Relaxed surfaces of Hf3ZrN2 (C2/m)

Miller indices refer to the conventional cell with roughly a = 11.9 Å, b = 3.3 Å, c = 11.3 Å, beta = 118.6°. A slab's termination, or an adsorbate's site, needn't be the most stable one. Unless it was free, the lattice is the bulk crystal's, which may come from another functional.

A (100) slab with Hf3Zr beyond the crystal's formula (Hf36N22Zr12), relaxed in r2SCAN:
70
Lattice="3.2428 0 0 0 22.4471 0 0 0 27.9665" pbc="T T F"
Hf 0 4.756 7.548
Hf 1.621 7.475 7.536
Zr 0 10.307 7.509
Hf 1.621 18.676 7.55
Hf 1.621 13.099 7.577
Hf 0 15.874 7.575
Zr 0 21.544 7.569
Hf 1.621 1.823 7.71
N 1.621 5.673 8.786
N 0 8.417 8.78
N 1.621 11.241 8.829
N 0 13.988 8.8
N 1.621 16.847 8.792
N 0 19.581 8.794
N 1.621 22.373 8.904
Hf 0 6.545 10.018
Hf 1.621 9.351 10.031
Hf 0 0.823 10.144
Zr 1.621 3.781 10.098
Hf 0 12.135 10.066
Zr 1.621 14.962 10.098
Hf 0 17.745 10.054
Hf 1.621 20.521 10.07
Hf 0 4.627 12.705
Zr 1.621 7.434 12.673
Hf 0 10.255 12.707
Hf 1.621 13.059 12.724
Hf 0 15.866 12.735
Zr 1.621 18.672 12.704
Hf 0 21.494 12.718
Hf 1.621 1.845 12.763
N 1.621 11.152 13.943
N 0 2.802 13.999
N 1.621 5.548 13.968
N 0 8.404 13.968
N 0 14.011 13.968
N 1.621 16.787 13.998
N 0 19.645 14.024
N 1.621 22.394 13.998
Hf 0 6.506 15.203
Hf 1.621 9.303 15.248
Hf 1.621 14.931 15.231
Hf 0 17.739 15.242
Zr 0 0.916 15.293
Hf 1.621 3.724 15.261
Zr 0 12.125 15.263
Hf 1.621 20.543 15.259
Hf 1.621 7.527 17.823
Hf 1.621 1.805 17.949
Zr 0 4.57 17.869
Hf 0 10.277 17.896
Hf 1.621 13.052 17.912
Zr 0 15.835 17.868
Hf 1.621 18.663 17.901
Hf 0 21.447 17.936
N 0 8.424 19.062
N 0 19.557 19.138
N 0 2.678 19.181
N 1.621 11.216 19.172
N 0 13.951 19.175
N 1.621 16.809 19.166
N 1.621 22.38 19.186
Hf 0 6.527 20.257
Hf 0 0.875 20.431
Hf 1.621 3.594 20.419
Zr 1.621 9.253 20.397
Hf 0 12.121 20.417
Hf 1.621 14.923 20.391
Hf 0 17.698 20.39
Zr 1.621 20.491 20.458

A (100) slab with HfZr beyond the crystal's formula (Hf34N22Zr12), relaxed in r2SCAN:
68
Lattice="3.2428 0 0 0 22.4471 0 0 0 27.9665" pbc="T T F"
Hf 1.621 18.645 7.515
Zr 0 21.468 7.498
Hf 1.621 1.722 7.625
Zr 0 10.24 7.562
Hf 1.621 13.072 7.589
Hf 0 15.85 7.572
Hf 1.621 7.561 7.754
N 0 2.678 8.765
N 0 13.973 8.806
N 1.621 16.821 8.78
N 0 19.559 8.768
N 1.621 22.408 8.824
N 0 8.454 8.924
N 1.621 11.257 8.862
Zr 1.621 3.691 9.988
Hf 0 17.742 10.032
Hf 1.621 20.52 10.007
Hf 0 0.849 10.103
Hf 1.621 9.385 10.116
Hf 0 12.146 10.104
Zr 1.621 14.953 10.1
Hf 0 6.611 10.211
Hf 1.621 1.866 12.677
Hf 0 4.645 12.67
Hf 1.621 13.047 12.747
Hf 0 15.854 12.731
Zr 1.621 18.657 12.67
Hf 0 21.487 12.663
Zr 1.621 7.439 12.76
Hf 0 10.245 12.764
N 1.621 22.414 13.89
N 0 2.812 13.957
N 1.621 5.539 14.009
N 1.621 11.161 13.996
N 0 14.012 13.986
N 1.621 16.786 13.98
N 0 19.637 13.97
N 0 8.383 14.077
Zr 0 0.911 15.206
Hf 1.621 14.943 15.236
Hf 0 17.751 15.219
Hf 1.621 20.553 15.202
Hf 1.621 3.706 15.297
Hf 0 6.485 15.29
Hf 1.621 9.31 15.304
Zr 0 12.14 15.296
Hf 1.621 1.739 17.756
Hf 1.621 7.501 17.864
Hf 1.621 13.056 17.934
Zr 0 15.845 17.867
Hf 1.621 18.652 17.863
Hf 0 21.412 17.85
Zr 0 4.659 17.979
Hf 0 10.278 17.959
N 1.621 22.343 19.043
N 0 8.39 19.143
N 0 19.541 19.104
N 1.621 5.672 19.201
N 1.621 11.238 19.198
N 0 13.977 19.187
N 1.621 16.825 19.16
Hf 0 0.789 20.213
Hf 0 6.629 20.341
Hf 1.621 14.948 20.395
Hf 0 17.725 20.378
Zr 1.621 20.557 20.404
Zr 1.621 9.33 20.468
Hf 0 12.153 20.451

A (100) slab with Hf3Zr beyond the crystal's formula (Hf18N10Zr6), relaxed in r2SCAN:
34
Lattice="3.2428 0 0 0 11.2236 0 0 0 27.9665" pbc="T T F"
Hf 0 4.749 7.531
Hf 1.621 7.471 7.534
Zr 0 10.348 7.558
Hf 1.621 1.835 7.695
N 1.621 5.671 8.773
N 0 8.391 8.773
N 1.621 11.165 8.897
Hf 0 6.524 10.014
Hf 0 0.841 10.132
Zr 1.621 3.782 10.096
Hf 1.621 9.313 10.057
Hf 0 4.626 12.704
Zr 1.621 7.439 12.677
Hf 0 10.268 12.712
Hf 1.621 1.846 12.76
N 0 2.801 13.995
N 1.621 5.55 13.972
N 0 8.416 13.982
N 1.621 11.158 13.984
Hf 0 6.504 15.206
Zr 0 0.911 15.29
Hf 1.621 3.724 15.262
Hf 1.621 9.306 15.255
Hf 1.621 7.509 17.834
Zr 0 4.568 17.87
Hf 0 10.261 17.91
Hf 1.621 1.827 17.953
N 0 8.409 19.069
N 0 2.679 19.193
N 1.621 11.183 19.193
Hf 0 6.515 20.271
Hf 0 0.88 20.433
Hf 1.621 3.601 20.436
Zr 1.621 9.226 20.409

A (100) slab with Hf2Zr2 beyond the crystal's formula (Hf32N20Zr12), relaxed in r2SCAN:
64
Lattice="3.2428 0 0 0 22.4471 0 0 0 27.9665" pbc="T T F"
Hf 1.621 18.597 7.52
Zr 0 10.17 7.581
Hf 1.621 13.01 7.599
Hf 0 15.801 7.567
Zr 0 21.338 7.565
Hf 1.621 7.453 7.834
N 0 13.919 8.811
N 1.621 16.756 8.781
N 0 19.526 8.781
N 1.621 22.371 8.772
N 1.621 11.204 8.874
N 0 8.398 8.951
Hf 0 0.827 9.932
Hf 0 17.697 10.02
Hf 1.621 20.47 10.041
Zr 1.621 3.908 10.109
Hf 1.621 9.349 10.141
Hf 0 12.098 10.119
Zr 1.621 14.901 10.099
Hf 0 6.601 10.286
Hf 1.621 1.89 12.552
Hf 0 21.523 12.618
Hf 0 4.661 12.702
Hf 0 15.851 12.731
Zr 1.621 18.683 12.658
Zr 1.621 7.415 12.829
Hf 0 10.216 12.792
Hf 1.621 13.027 12.761
N 1.621 22.445 13.84
N 0 2.813 13.886
N 0 19.664 13.945
N 1.621 11.133 14.022
N 0 14.003 13.995
N 1.621 16.795 13.972
N 1.621 5.537 14.081
N 0 8.353 14.126
Zr 0 0.936 15.137
Hf 1.621 14.947 15.236
Hf 0 17.771 15.206
Hf 1.621 20.581 15.175
Hf 1.621 3.69 15.265
Hf 1.621 9.275 15.348
Zr 0 12.115 15.309
Hf 0 6.461 15.414
Hf 1.621 1.749 17.68
Hf 1.621 18.7 17.848
Hf 0 21.448 17.825
Zr 0 4.442 17.857
Hf 0 10.327 17.925
Hf 1.621 13.1 17.947
Zr 0 15.896 17.868
Hf 1.621 7.523 18.035
N 1.621 22.399 19.015
N 0 19.594 19.093
N 0 8.426 19.195
N 1.621 11.272 19.185
N 0 14.042 19.186
N 1.621 16.879 19.155
Hf 0 0.898 20.132
Zr 1.621 9.46 20.402
Hf 0 12.2 20.447
Hf 1.621 14.997 20.399
Hf 0 17.788 20.367
Zr 1.621 20.628 20.385

A (100) slab with Hf2N2Zr2 beyond the crystal's formula (Hf32N22Zr12), relaxed in r2SCAN:
66
Lattice="3.2428 0 0 0 22.4471 0 0 0 27.9665" pbc="T T F"
Hf 1.621 18.586 7.513
Zr 0 10.199 7.58
Hf 1.621 13.006 7.597
Hf 0 15.793 7.562
Zr 0 21.32 7.556
Hf 1.621 7.415 7.77
N 0 13.93 8.81
N 1.621 16.752 8.774
N 0 19.516 8.775
N 1.621 22.347 8.765
N 0 8.36 8.917
N 1.621 11.199 8.878
N 1.621 5.783 9.04
Hf 0 0.809 9.927
Hf 0 17.69 10.016
Hf 1.621 20.46 10.042
Zr 1.621 3.887 10.087
Hf 1.621 9.375 10.139
Hf 0 12.107 10.115
Zr 1.621 14.907 10.102
Hf 0 6.581 10.227
Hf 1.621 1.86 12.558
Hf 0 21.501 12.619
Hf 0 4.666 12.716
Hf 0 15.848 12.725
Zr 1.621 18.665 12.652
Hf 0 10.238 12.789
Hf 1.621 13.04 12.763
Zr 1.621 7.429 12.851
N 0 2.809 13.891
N 0 19.65 13.946
N 1.621 22.41 13.85
N 1.621 11.148 14.021
N 0 14.008 13.994
N 1.621 16.789 13.972
N 1.621 5.542 14.075
N 0 8.388 14.116
Zr 0 0.921 15.116
Hf 1.621 14.95 15.242
Hf 0 17.758 15.203
Hf 1.621 20.56 15.177
Hf 1.621 3.685 15.251
Hf 1.621 9.296 15.348
Zr 0 12.132 15.314
Hf 0 6.49 15.409
Hf 1.621 1.769 17.74
Hf 0 21.423 17.827
Zr 0 4.463 17.879
Hf 0 10.337 17.924
Zr 0 15.89 17.864
Hf 1.621 18.69 17.852
Hf 1.621 7.542 18.04
Hf 1.621 13.108 17.95
N 0 2.568 18.926
N 1.621 22.438 19.05
N 0 19.598 19.089
N 0 8.451 19.201
N 1.621 11.281 19.192
N 0 14.046 19.193
N 1.621 16.868 19.157
Hf 0 0.935 20.197
Zr 1.621 9.478 20.41
Hf 1.621 15.005 20.404
Hf 0 17.791 20.369
Zr 1.621 20.599 20.387
Hf 0 12.211 20.453

A (100) slab with Hf6N2 beyond the crystal's formula (Hf36N22Zr10), relaxed in r2SCAN:
68
Lattice="3.2428 0 0 0 22.4471 0 0 0 27.9665" pbc="T T F"
Hf 1.621 18.677 7.534
Zr 0 21.491 7.526
Hf 1.621 1.839 7.582
Hf 0 4.624 7.592
Hf 1.621 7.325 7.618
Hf 0 15.854 7.579
Hf 1.621 13.181 7.709
N 0 2.715 8.808
N 1.621 5.575 8.825
N 0 8.329 8.775
N 1.621 16.862 8.786
N 0 19.599 8.796
N 1.621 22.432 8.834
N 0 14.042 8.863
Hf 1.621 9.279 9.977
Hf 0 17.77 10.044
Hf 1.621 20.544 10.043
Hf 0 0.877 10.077
Zr 1.621 3.698 10.098
Hf 0 6.49 10.108
Zr 1.621 14.974 10.103
Hf 0 12.189 10.185
Hf 0 10.266 12.633
Hf 1.621 1.829 12.73
Hf 0 4.651 12.736
Zr 1.621 7.467 12.676
Hf 0 15.846 12.731
Zr 1.621 18.663 12.685
Hf 0 21.466 12.74
Hf 1.621 13.047 12.753
N 0 2.772 13.972
N 1.621 5.578 13.994
N 0 8.43 14.008
N 1.621 11.162 13.961
N 0 13.999 14.003
N 1.621 16.798 13.964
N 0 19.635 14.005
N 1.621 22.368 13.959
Hf 1.621 3.699 15.23
Hf 0 6.522 15.237
Hf 1.621 9.332 15.226
Hf 1.621 14.952 15.235
Hf 0 17.751 15.213
Zr 0 0.883 15.29
Zr 0 12.135 15.282
Hf 1.621 20.532 15.333
Hf 1.621 18.609 17.781
Hf 1.621 1.86 17.859
Zr 0 4.653 17.869
Hf 1.621 7.473 17.89
Hf 0 10.254 17.923
Hf 1.621 13.027 17.922
Zr 0 15.823 17.864
Hf 0 21.519 17.989
N 0 2.775 19.142
N 0 8.365 19.132
N 1.621 16.756 19.104
N 1.621 0.021 19.192
N 1.621 5.635 19.158
N 1.621 11.199 19.171
N 0 13.936 19.181
Hf 0 1.025 20.348
Hf 0 17.617 20.257
Hf 1.621 3.726 20.375
Hf 0 6.511 20.384
Zr 1.621 9.307 20.44
Hf 0 12.12 20.433
Hf 1.621 14.943 20.388

A (100) slab with Hf4 beyond the crystal's formula (Hf34N20Zr10), relaxed in r2SCAN:
64
Lattice="3.2428 0 0 0 22.4471 0 0 0 27.9665" pbc="T T F"
Zr 0 21.466 7.53
Hf 1.621 1.823 7.589
Hf 0 4.606 7.597
Hf 1.621 7.301 7.623
Hf 1.621 18.619 7.563
Hf 0 15.968 7.669
N 0 2.694 8.814
N 1.621 5.547 8.836
N 0 8.325 8.78
N 0 19.6 8.806
N 1.621 22.41 8.842
N 1.621 16.854 8.856
Hf 1.621 9.239 9.99
Hf 0 0.855 10.08
Zr 1.621 3.678 10.106
Hf 0 6.461 10.1
Zr 1.621 14.959 10.142
Hf 0 17.743 10.073
Hf 1.621 20.528 10.059
Hf 0 12.189 10.187
Hf 0 10.303 12.629
Hf 1.621 1.821 12.737
Hf 0 4.653 12.738
Zr 1.621 7.488 12.68
Hf 1.621 13.054 12.684
Hf 0 15.842 12.72
Zr 1.621 18.649 12.706
Hf 0 21.456 12.745
N 1.621 11.187 13.949
N 0 2.769 13.978
N 1.621 5.581 13.989
N 0 8.447 14
N 0 14.022 13.995
N 1.621 16.776 13.971
N 0 19.611 14.018
N 1.621 22.351 13.966
Hf 1.621 3.697 15.228
Hf 0 6.529 15.23
Hf 1.621 9.342 15.221
Hf 1.621 14.955 15.246
Zr 0 0.862 15.287
Zr 0 12.149 15.261
Hf 0 17.743 15.283
Hf 1.621 20.495 15.338
Zr 0 15.838 17.824
Hf 1.621 18.608 17.779
Hf 1.621 1.889 17.866
Zr 0 4.673 17.86
Hf 1.621 7.496 17.887
Hf 0 10.27 17.907
Hf 1.621 13.055 17.893
Hf 0 21.559 17.977
N 0 2.803 19.131
N 0 8.387 19.125
N 0 13.943 19.11
N 1.621 0.025 19.186
N 1.621 5.657 19.152
N 1.621 11.198 19.16
Hf 0 1.05 20.344
Hf 1.621 14.83 20.298
Hf 1.621 3.744 20.37
Hf 0 6.527 20.377
Zr 1.621 9.331 20.436
Hf 0 12.179 20.404

A (100) slab with Hf9Zr3 beyond the crystal's formula (Hf36N18Zr12), relaxed in r2SCAN:
66
Lattice="6.4856 0 0 0 11.2236 0 0 0 27.9665" pbc="T T F"
Hf 3.242 4.731 7.525
Hf 1.606 1.847 7.626
Hf 4.878 1.846 7.633
Hf 0 4.613 7.588
Hf 1.629 7.468 7.565
Hf 4.856 7.47 7.566
Zr 0.003 10.251 7.555
Zr 3.239 10.288 7.594
N 0 2.804 8.817
N 1.616 5.616 8.769
N 4.869 5.614 8.768
N 3.242 8.333 8.82
N 6.484 8.336 8.815
Hf 0 6.506 10.04
Hf 3.243 6.494 10.028
Hf 3.242 0.895 10.137
Hf 0 0.956 10.094
Zr 1.59 3.731 10.084
Zr 4.897 3.732 10.089
Hf 1.622 9.252 10.073
Hf 4.861 9.254 10.075
Zr 1.622 7.442 12.639
Zr 4.865 7.444 12.649
Hf 0 4.623 12.697
Hf 3.243 4.622 12.718
Hf 3.245 10.28 12.735
Hf 6.483 10.277 12.719
Hf 1.63 1.827 12.758
Hf 4.855 1.826 12.763
N 3.249 2.775 13.995
N 6.479 2.782 13.997
N 1.616 5.576 13.971
N 4.871 5.568 13.97
N 0.001 8.417 13.985
N 3.242 8.419 13.991
N 1.622 11.155 13.975
N 4.863 11.157 13.982
Hf 1.621 3.728 15.248
Hf 0.009 6.525 15.204
Hf 3.234 6.523 15.208
Hf 1.619 9.294 15.231
Hf 4.867 9.297 15.248
Zr 0 0.906 15.317
Zr 3.243 0.908 15.327
Hf 4.864 3.728 15.269
Hf 1.622 7.455 17.83
Hf 4.865 1.845 17.926
Hf 1.622 1.857 17.938
Zr 3.274 4.619 17.882
Zr 6.452 4.619 17.878
Hf 4.864 7.394 17.873
Hf 0.003 10.32 17.892
Hf 3.242 10.322 17.894
N 1.622 0.017 19.147
N 4.864 5.546 19.149
N 4.866 0.014 19.151
N 3.248 2.735 19.198
N 6.481 2.736 19.198
Hf 3.258 6.504 20.34
Hf 6.472 6.505 20.333
Hf 0.008 0.881 20.401
Hf 3.235 0.882 20.402
Hf 1.622 3.62 20.442
Hf 4.865 3.737 20.378
Zr 1.625 9.286 20.373
Zr 4.862 9.323 20.412

A (100) slab with Hf6N4 beyond the crystal's formula (Hf36N24Zr10), relaxed in r2SCAN:
70
Lattice="3.2428 0 0 0 22.4471 0 0 0 27.9665" pbc="T T F"
Hf 1.621 18.65 7.54
Zr 0 21.488 7.534
Hf 1.621 1.839 7.593
Hf 0 4.614 7.594
Hf 1.621 7.304 7.564
Hf 0 15.841 7.584
Hf 1.621 13.054 7.709
N 0 8.331 8.696
N 0 2.717 8.816
N 1.621 5.605 8.821
N 0 13.96 8.831
N 1.621 16.843 8.791
N 0 19.6 8.796
N 1.621 22.43 8.843
N 1.621 11.392 8.939
Hf 1.621 9.423 9.802
Hf 0 17.765 10.043
Hf 0 0.881 10.087
Zr 1.621 3.718 10.104
Hf 0 6.529 10.086
Zr 1.621 14.996 10.12
Hf 1.621 20.543 10.058
Hf 0 12.15 10.155
Hf 0 10.25 12.648
Hf 1.621 1.832 12.731
Hf 0 4.647 12.731
Zr 1.621 7.438 12.672
Hf 0 15.856 12.727
Zr 1.621 18.677 12.693
Hf 1.621 13.059 12.767
Hf 0 21.481 12.75
N 1.621 11.152 13.939
N 0 2.784 13.978
N 1.621 5.566 13.989
N 0 8.411 13.985
N 0 14.01 13.986
N 1.621 16.787 13.98
N 0 19.646 14.028
N 1.621 22.387 13.982
Hf 1.621 3.704 15.235
Hf 0 6.519 15.236
Hf 1.621 9.317 15.216
Hf 1.621 14.941 15.24
Hf 0 17.738 15.2
Zr 0 0.913 15.294
Zr 0 12.12 15.274
Hf 1.621 20.548 15.318
Zr 0 15.802 17.847
Hf 1.621 18.648 17.812
Hf 1.621 1.821 17.88
Zr 0 4.632 17.862
Hf 1.621 7.47 17.879
Hf 0 10.254 17.908
Hf 1.621 13.033 17.924
Hf 0 21.375 18.164
N 0 19.405 19.027
N 0 2.745 19.146
N 0 8.368 19.124
N 1.621 16.838 19.136
N 1.621 5.633 19.151
N 1.621 11.197 19.171
N 0 13.955 19.175
N 1.621 0.019 19.27
Hf 0 17.743 20.258
Hf 0 1.047 20.403
Hf 1.621 3.736 20.372
Hf 0 6.512 20.373
Zr 1.621 9.309 20.432
Hf 0 12.147 20.427
Hf 1.621 14.956 20.383

A (100) slab with Hf3Zr3 beyond the crystal's formula (Hf30N18Zr12), relaxed in r2SCAN:
60
Lattice="3.2428 0 0 0 22.4471 0 0 0 27.9665" pbc="T T F"
Hf 1.621 18.594 7.508
Hf 1.621 12.936 7.631
Hf 0 15.77 7.555
Zr 0 21.344 7.558
Zr 0 10.211 7.816
N 0 13.923 8.812
N 1.621 16.743 8.758
N 0 19.521 8.764
N 1.621 22.379 8.769
N 1.621 11.197 8.979
Hf 0 0.825 9.933
Hf 0 17.689 10
Hf 1.621 20.467 10.023
Zr 1.621 14.906 10.1
Zr 1.621 3.902 10.168
Hf 0 6.615 10.155
Hf 0 12.105 10.161
Hf 1.621 9.372 10.292
Hf 1.621 1.909 12.579
Zr 1.621 18.67 12.626
Hf 0 21.548 12.603
Hf 0 4.679 12.689
Zr 1.621 7.408 12.727
Hf 0 15.836 12.719
Hf 0 10.202 12.844
Hf 1.621 13.015 12.795
N 1.621 0.01 13.837
N 0 2.803 13.903
N 0 19.681 13.887
N 0 14.004 14.006
N 1.621 16.794 13.96
N 1.621 5.548 14.063
N 0 8.341 14.129
N 1.621 11.117 14.079
Hf 1.621 20.596 15.122
Zr 0 0.943 15.239
Hf 1.621 14.961 15.247
Hf 0 17.782 15.172
Hf 1.621 3.672 15.277
Zr 0 12.128 15.34
Hf 0 6.441 15.387
Hf 1.621 9.249 15.364
Hf 0 21.425 17.674
Hf 1.621 1.735 17.811
Zr 0 4.449 17.798
Hf 1.621 18.693 17.805
Hf 0 10.331 17.943
Zr 0 15.891 17.866
Hf 1.621 7.525 18.033
Hf 1.621 13.109 17.967
N 0 19.6 18.987
N 0 8.418 19.197
N 1.621 11.277 19.203
N 0 14.055 19.209
N 1.621 16.875 19.155
Zr 1.621 20.586 20.15
Hf 0 17.861 20.336
Zr 1.621 9.453 20.408
Hf 1.621 15.027 20.412
Hf 0 12.203 20.459
